Relaxed crystal structures

CsAuCl2 (I4/mcm), relaxed in r2SCAN+rVV10:
{"group": "I4/mcm", "cell": {"a": 7.921, "c": 8.263}, "sites": [["Cs", "4a", 0, 0, 0.25], ["Au", "4d", 0, 0.5, 0], ["Cl", "8h", 0.2036, 0.7036, 0]]}

CsAuCl2 (P4/mmm), relaxed in r2SCAN+rVV10:
{"group": "P4/mmm", "cell": {"a": 4.343, "c": 7.896}, "sites": [["Cs", "1a", 0, 0, 0], ["Au", "1d", 0.5, 0.5, 0.5], ["Cl", "2h", 0.5, 0.5, 0.2127]]}

CsCuCl2 (I4/mcm), relaxed in r2SCAN+rVV10:
{"group": "I4/mcm", "cell": {"a": 7.654, "c": 8.588}, "sites": [["Cs", "4a", 0, 0, 0.25], ["Cu", "4d", 0, 0.5, 0], ["Cl", "8h", 0.1941, 0.6941, 0]]}

CsAuCl2 (Cccm), relaxed in r2SCAN+rVV10:
{"group": "Cccm", "cell": {"a": 13.838, "b": 6.145, "c": 6.052}, "sites": [["Cs", "4f", 0.25, 0.75, 0], ["Au", "4c", 0, 0, 0], ["Cl", "8l", 0.1217, 0.2549, 0]]}

CsAuCl2 (I4/mcm), relaxed in r2SCAN:
{"group": "I4/mcm", "cell": {"a": 7.995, "c": 8.656}, "sites": [["Cs", "4a", 0, 0, 0.25], ["Au", "4d", 0, 0.5, 0], ["Cl", "8h", 0.2018, 0.7018, 0]]}

CsAgCl2 (I4/mcm), relaxed in r2SCAN+rVV10:
{"group": "I4/mcm", "cell": {"a": 7.772, "c": 8.483}, "sites": [["Cs", "4a", 0, 0, 0.25], ["Ag", "4d", 0, 0.5, 0], ["Cl", "8h", 0.2162, 0.7162, 0]]}

CsAgCl2 (P4/mbm), relaxed in r2SCAN+rVV10:
{"group": "P4/mbm", "cell": {"a": 7.738, "c": 4.291}, "sites": [["Cs", "2b", 0, 0, 0.5], ["Ag", "2d", 0, 0.5, 0], ["Cl", "4g", 0.2175, 0.7175, 0]]}
